Relaxed structures: R-3m KHoS2(10-14) on I4/mmm Bi2O2Se(103)

2 cells of KHoS2(10-14) on 2 of Bi2O2Se(103), with [1-210] along [010]; the film is strained by −2.0% and −2.9% in the plane and +1.1% along its normal. The learned potential PET-MAD placed the film on the substrate, for up to three pairs of terminations. DFT then relaxed up to 6 Å on each side of the interface, with the rest of the substrate held and the rest of the film rigid, and the same atoms of each slab alone.

The interface (32 Bi, 14 Ho, 14 K, 32 O, 28 S and 16 Se atoms), relaxed in r2SCAN+rVV10:
136
Lattice="3.8845 0 0 0 16.8887 0 0 0 56" pbc="T T F"
O 1.914 6.685 7.335
O 3.856 15.13 7.335
Bi 1.919 4.446 7.864
Bi 3.861 12.89 7.864
Se 3.872 1.992 8.129
Se 1.93 10.436 8.129
Bi 3.804 7.522 8.169
Bi 1.862 15.966 8.169
O 3.864 5.377 8.674
O 1.922 13.822 8.674
O 1.933 4.138 10.059
O 3.875 12.583 10.059
Bi 1.938 1.848 10.463
Bi 3.88 10.293 10.463
Se 1.968 7.634 10.693
Se 0.026 16.078 10.693
Bi 3.873 4.982 11.012
Bi 1.931 13.427 11.012
O 3.877 2.798 11.48
O 1.934 11.242 11.48
O 1.942 1.405 12.844
O 0 9.85 12.844
Bi 0 7.597 13.38
Bi 1.942 16.041 13.38
Se 1.942 4.957 13.547
Se 0 13.402 13.547
Bi 0 2.318 13.715
Bi 1.942 10.763 13.715
O 0 0.065 14.25
O 1.942 8.509 14.25
O 0 7.169 15.656
O 1.942 15.614 15.656
Bi 0 4.916 16.191
Bi 1.942 13.361 16.191
Se 1.942 2.277 16.359
Se 0 10.721 16.359
Bi 1.942 8.082 16.526
Bi 0 16.527 16.526
O 1.942 5.829 17.062
O 0 14.274 17.062
O 0 4.489 18.468
O 1.942 12.933 18.468
Bi 0 2.236 19.003
Bi 1.942 10.68 19.003
Se 0 8.041 19.17
Se 1.942 16.485 19.17
Bi 1.942 5.402 19.338
Bi 0 13.846 19.338
O 1.942 3.149 19.873
O 0 11.593 19.873
O 0 1.809 21.279
O 1.942 10.253 21.279
Bi 1.942 8 21.815
Bi 0 16.444 21.815
Se 0 5.361 21.982
Se 1.942 13.805 21.982
Bi 1.942 2.721 22.149
Bi 0 11.166 22.149
O 1.942 0.469 22.685
O 0 8.913 22.685
O 2.026 7.557 24.06
O 3.802 16.002 24.06
Bi 2.119 5.33 24.648
Bi 3.709 13.774 24.647
Se 0.024 2.67 24.922
Se 1.919 11.115 24.923
Bi 1.847 0.024 24.979
Bi 0.096 8.468 24.978
O 0.145 6.23 25.455
O 1.799 14.674 25.456
O 2.232 4.875 26.908
O 3.597 13.32 26.907
Bi 2.519 2.758 27.512
Se 2.135 8.255 27.476
Bi 3.313 11.203 27.511
Se 3.693 16.699 27.476
Bi 0.089 5.999 27.775
Bi 1.854 14.442 27.775
O 0.417 3.539 28.477
O 1.529 11.984 28.477
S 2.729 5.705 30.401
S 3.105 14.15 30.399
K 1.014 8.152 30.583
K 0.936 16.596 30.582
Ho 0.77 3.83 30.673
Ho 1.179 12.274 30.673
S 2.738 1.999 30.866
S 3.096 10.444 30.866
S 0.899 3.892 33.424
S 1.051 12.337 33.424
Ho 2.854 2.03 33.614
K 2.899 6.254 33.582
Ho 2.982 10.475 33.614
K 2.937 14.698 33.582
S 0.933 0.16 33.801
S 1.018 8.605 33.801
S 2.918 2.087 36.339
S 2.918 10.531 36.339
Ho 0.975 0.193 36.552
K 0.976 4.415 36.552
Ho 0.975 8.637 36.552
K 0.976 12.859 36.552
S 2.917 6.741 36.767
S 2.917 15.186 36.767
S 0.976 0.267 39.295
S 0.976 8.711 39.295
K 2.918 2.594 39.507
Ho 2.917 6.817 39.507
K 2.918 11.039 39.507
Ho 2.917 15.261 39.507
S 0.975 4.921 39.723
S 0.975 13.365 39.723
S 2.918 6.891 42.251
S 2.918 15.335 42.251
K 0.976 0.774 42.463
Ho 0.975 4.997 42.463
K 0.976 9.219 42.463
Ho 0.975 13.441 42.463
S 2.917 3.101 42.679
S 2.917 11.545 42.679
S 0.977 5.026 45.25
S 0.977 13.47 45.25
S 0.975 1.257 45.539
Ho 2.918 3.173 45.452
K 2.921 7.338 45.461
S 0.975 9.701 45.539
Ho 2.918 11.618 45.452
K 2.921 15.782 45.461
Ho 0.976 1.17 48.194
S 2.92 3.089 48.217
Ho 0.976 9.614 48.194
S 2.92 11.533 48.217
K 0.981 5.473 48.621
S 2.92 7.865 48.613
K 0.981 13.918 48.621
S 2.92 16.31 48.613

The strained slab of R-3m KHoS2(10-14) alone (14 Ho, 14 K and 28 S atoms), relaxed in r2SCAN+rVV10:
56
Lattice="3.8845 0 0 0 16.8887 0 0 0 32" pbc="T T F"
S 2.922 5.693 6.923
K 0.98 8.111 6.899
S 2.923 14.137 6.924
K 0.982 16.556 6.899
S 2.922 2.059 7.332
S 2.923 10.503 7.332
Ho 0.979 3.958 7.361
Ho 0.981 12.403 7.361
S 0.979 3.88 9.981
S 0.98 12.323 9.982
Ho 2.921 1.976 10.085
K 2.922 6.258 10.074
Ho 2.922 10.419 10.084
K 2.923 14.702 10.075
S 0.979 0.138 10.283
S 0.979 8.582 10.283
S 2.921 2.061 12.838
S 2.921 10.505 12.838
Ho 0.978 0.166 13.05
K 0.978 4.388 13.05
Ho 0.978 8.611 13.05
K 0.978 12.833 13.05
S 2.919 6.715 13.265
S 2.919 15.159 13.265
S 0.979 0.24 15.793
S 0.979 8.685 15.793
K 2.92 2.568 16.006
Ho 2.92 6.79 16.006
K 2.92 11.012 16.006
Ho 2.92 15.235 16.006
S 0.977 4.895 16.221
S 0.977 13.339 16.221
S 2.921 6.864 18.749
S 2.921 15.309 18.749
K 0.978 0.748 18.961
Ho 0.978 4.97 18.961
K 0.978 9.192 18.961
Ho 0.978 13.415 18.961
S 2.919 3.074 19.177
S 2.919 11.519 19.177
S 0.979 5 21.748
S 0.979 13.444 21.748
S 0.978 1.231 22.037
Ho 2.92 3.147 21.95
K 2.923 7.311 21.959
S 0.978 9.675 22.037
Ho 2.92 11.591 21.95
K 2.923 15.756 21.959
Ho 0.978 1.143 24.692
S 2.923 3.062 24.715
Ho 0.978 9.588 24.692
S 2.923 11.507 24.715
K 0.983 5.447 25.119
S 2.922 7.839 25.111
K 0.983 13.891 25.119
S 2.922 16.283 25.111
